Relaxed point defects in Co7Pt (Fm-3m)

Each is one defect in a periodic cell, named by the atoms that it adds and removes. Nearby atoms may have rearranged, and its site needn't be the most stable one. Unless it was free, the lattice is the bulk crystal's, which may come from another functional.

As in place of one Co atom (AsCo55Pt8, net moment 106.5 μB), relaxed in r2SCAN:
64
Lattice="7.1815 0 -7.1815 -7.1815 -7.1815 0 0 7.1815 -7.1815" pbc="T T T"
Co 3.588 1.799 -12.564
Co 1.799 3.588 -12.564
Co 5.383 3.593 -12.564
Co 3.593 5.383 -12.564
Pt 0 0 -10.773
Co 1.799 1.799 -10.775
Co 5.383 1.799 -10.77
Pt 3.591 3.591 -10.772
Co 1.799 5.383 -10.77
Co 5.383 5.383 -10.775
Co 0 -1.795 -8.976
Co -1.795 0 -8.976
Co 1.795 0 -8.976
Co 0 1.795 -8.976
Co 3.593 1.799 -8.98
Co 1.799 3.593 -8.98
Co 5.383 3.588 -8.98
Co 3.588 5.383 -8.98
Pt 0 -3.591 -7.182
Co -1.795 -1.795 -7.182
Co 1.795 -1.795 -7.182
Pt -3.591 0 -7.182
Co 0 0 -7.182
Pt 3.591 0 -7.182
Co -1.795 1.795 -7.182
Co 1.795 1.795 -7.182
Co 5.337 1.845 -7.182
Pt 0 3.591 -7.182
Co 3.591 3.591 -7.182
Co 1.845 5.337 -7.182
Co -3.588 -5.383 -5.383
Co -5.383 -3.588 -5.383
Co -1.799 -3.593 -5.383
Co -3.593 -1.799 -5.383
Co 0 -1.795 -5.387
Co -1.795 0 -5.387
Co 1.795 0 -5.387
Co 0 1.795 -5.387
Co 0 -5.337 -5.337
Co -5.337 0 -5.337
Co 5.337 0 -5.337
Co 0 5.337 -5.337
Co -5.383 -5.383 -3.588
Co -1.799 -5.383 -3.593
Pt -3.591 -3.591 -3.591
Co 0 -3.591 -3.591
Co -5.383 -1.799 -3.593
Co -1.799 -1.799 -3.588
Co -3.591 0 -3.591
Pt 0 0 -3.59
Co 3.591 0 -3.591
Co 0 3.591 -3.591
Co -3.593 -5.383 -1.799
Co -5.383 -3.593 -1.799
Co -1.799 -3.588 -1.799
Co -3.588 -1.799 -1.799
Co 0 -1.845 -1.845
Co -1.845 0 -1.845
Co 1.845 0 -1.845
Co 0 1.845 -1.845
Co -5.337 -5.337 0
Co -3.591 -3.591 0
Co -1.845 -1.845 0
As 0 0 0

As in place of one Pt atom (AsCo56Pt7, net moment 107.9 μB), relaxed in r2SCAN:
64
Lattice="7.1815 0 -7.1815 -7.1815 -7.1815 0 0 7.1815 -7.1815" pbc="T T T"
Co 1.8 1.798 -14.356
Co 5.39 5.388 -14.356
Co -0.002 -1.793 -12.566
Co -1.792 -0.004 -12.566
Co 1.799 0.008 -12.566
Co 0.01 1.798 -12.566
Co 3.594 1.801 -12.563
Co 1.802 3.593 -12.563
Co 5.387 3.593 -12.564
Co 3.594 5.385 -12.564
Pt 0.004 0.002 -10.771
Co -1.791 1.797 -10.771
Co 1.802 1.8 -10.771
Co 5.387 1.8 -10.771
As 3.595 3.593 -10.771
Co 1.802 5.385 -10.771
Co 5.387 5.385 -10.771
Co -0.002 -5.384 -8.976
Co -3.587 -1.796 -8.978
Co -0.002 -1.793 -8.976
Co -5.382 -0.004 -8.976
Co -1.791 -0.004 -8.975
Co 1.799 0.008 -8.976
Co 5.39 0.008 -8.975
Co -3.587 1.797 -8.975
Co 0.01 1.798 -8.975
Co 3.594 1.8 -8.979
Co -1.791 3.593 -8.975
Co 1.802 3.593 -8.978
Co 5.387 3.593 -8.978
Co 0.01 5.388 -8.975
Co -1.792 -5.384 -7.186
Co -3.587 -3.589 -7.174
Pt 0.004 -3.589 -7.18
Co -5.382 -1.793 -7.186
Co -1.791 -1.793 -7.186
Co 1.799 -1.793 -7.174
Co -7.178 0.002 -7.18
Pt -3.587 0.002 -7.18
Co 0.004 0.002 -7.18
Pt 3.595 0.002 -7.18
Co -1.791 1.797 -7.174
Co 1.8 1.798 -7.186
Pt 0.004 3.593 -7.18
Co -3.587 -5.384 -5.385
Co -5.382 -3.589 -5.385
Co -1.791 -3.589 -5.385
Co -3.587 -1.793 -5.385
Co 0.01 -1.793 -5.385
Co -1.791 0.008 -5.385
Co 1.8 -0.004 -5.384
Co -0.002 1.798 -5.385
Co -3.587 -7.174 -3.589
Co -5.382 -5.384 -3.589
Co -7.172 -3.589 -3.589
Pt -3.587 -3.589 -3.589
Co -0.002 -3.589 -3.589
Co -5.382 -1.793 -3.589
Co -1.791 -1.793 -3.589
Co -3.587 -0.004 -3.589
Pt 0.004 0.002 -3.589
Co -5.382 -3.589 -1.793
Co -3.587 -1.793 -1.794
Co -3.587 -3.589 -0.004
